Relaxed structures: Fm-3m YN(100) on Pca21 HfO2(100)

2 cells of YN(100) on 1 of HfO2(100), with [010] along [010]; the film is strained by +3.1% and +2.6% in the plane and −1.1% along its normal. The learned potential PET-MAD placed the film on the substrate, for up to three pairs of terminations. DFT then relaxed up to 6 Å on each side of the interface, with the rest of the substrate held and the rest of the film rigid, and the same atoms of each slab alone.

The interface (14 Hf, 20 N, 28 O and 20 Y atoms), relaxed in r2SCAN+rVV10:
82
Lattice="5.0147 0 0 0 5.0371 0 0 0 56" pbc="T T F"
O 0.015 3.817 7.294
O 2.463 1.127 7.48
Hf 1.203 2.534 8.229
Hf 3.792 4.989 8.41
O 2.72 3.434 9.097
O 0.083 1.286 9.345
O 0.11 3.794 9.884
O 2.738 0.844 10.223
Hf 3.818 2.518 10.819
Hf 1.179 5.009 11.144
O 2.18 3.27 11.716
O 4.831 1.26 12.136
O 4.823 3.772 12.443
O 2.146 0.694 12.931
Hf 1.165 2.522 13.449
Hf 3.849 0.003 13.79
O 2.869 3.213 14.308
O 0.203 1.261 14.846
O 0.203 3.779 15.005
O 2.869 0.694 15.542
Hf 3.849 2.522 16.06
Hf 1.165 0.003 16.401
O 2.146 3.213 16.92
O 4.812 1.261 17.457
O 4.812 3.779 17.616
O 2.146 0.694 18.153
Hf 1.165 2.522 18.672
Hf 3.849 0.003 19.013
O 2.869 3.213 19.531
O 0.188 1.254 20.004
O 0.179 3.8 20.379
O 2.843 0.738 20.757
Hf 3.809 2.475 21.28
Hf 1.189 0.048 21.715
O 2.298 3.378 22.229
O 0.056 1.54 22.554
O 0.072 4.088 23.339
O 2.416 0.896 23.399
Hf 1.311 2.57 23.971
Hf 3.798 0.114 24.559
O 2.946 3.326 24.897
O 0.344 1.246 25.131
N 3.422 0.368 26.838
Y 3.582 2.864 27
Y 1.051 0.342 27.053
N 0.889 3.104 27.159
N 0.99 0.439 29.418
Y 3.526 0.38 29.423
Y 1.019 2.897 29.407
N 3.484 2.899 29.408
Y 0.999 0.398 31.818
N 3.506 0.398 31.818
N 0.999 2.917 31.818
Y 3.506 2.917 31.818
N 0.999 0.398 34.236
Y 3.506 0.398 34.236
Y 0.999 2.917 34.236
N 3.506 2.917 34.236
Y 0.999 0.398 36.654
N 3.506 0.398 36.654
N 0.999 2.917 36.654
Y 3.506 2.917 36.654
N 0.999 0.398 39.071
Y 3.506 0.398 39.071
Y 0.999 2.917 39.071
N 3.506 2.917 39.071
Y 0.999 0.398 41.489
N 3.506 0.398 41.489
N 0.999 2.917 41.489
Y 3.506 2.917 41.489
N 0.999 0.398 43.906
Y 3.506 0.398 43.906
Y 0.999 2.917 43.906
N 3.506 2.917 43.906
Y 1.002 0.398 46.331
N 3.502 0.397 46.347
N 0.994 2.916 46.347
Y 3.51 2.917 46.331
N 0.995 0.395 48.644
N 3.502 2.913 48.644
Y 3.506 0.394 48.669
Y 0.999 2.912 48.669

The strained slab of Fm-3m YN(100) alone (20 N and 20 Y atoms), relaxed in r2SCAN+rVV10:
40
Lattice="5.0147 0 0 0 5.0371 0 0 0 35.84" pbc="T T F"
Y 1.002 0.399 7.12
Y 3.509 2.916 7.12
N 3.501 0.408 7.156
N 0.994 2.925 7.156
N 0.999 0.403 9.442
N 3.507 2.922 9.441
Y 3.508 0.4 9.461
Y 1.001 2.919 9.461
Y 1 0.402 11.877
N 3.507 0.402 11.877
N 1 2.921 11.877
Y 3.507 2.921 11.877
N 1 0.402 14.294
Y 3.507 0.402 14.294
Y 1 2.921 14.294
N 3.507 2.921 14.294
Y 1 0.402 16.712
N 3.507 0.402 16.712
N 1 2.921 16.712
Y 3.507 2.921 16.712
N 1 0.402 19.13
Y 3.507 0.402 19.13
Y 1 2.921 19.13
N 3.507 2.921 19.13
Y 1 0.402 21.547
N 3.507 0.402 21.547
N 1 2.921 21.547
Y 3.507 2.921 21.547
N 1 0.402 23.965
Y 3.507 0.402 23.965
Y 1 2.921 23.965
N 3.507 2.921 23.965
Y 1.004 0.402 26.389
N 3.503 0.401 26.405
N 0.996 2.92 26.405
Y 3.511 2.921 26.389
N 0.996 0.399 28.703
Y 3.508 0.398 28.728
Y 1 2.916 28.728
N 3.504 2.917 28.703
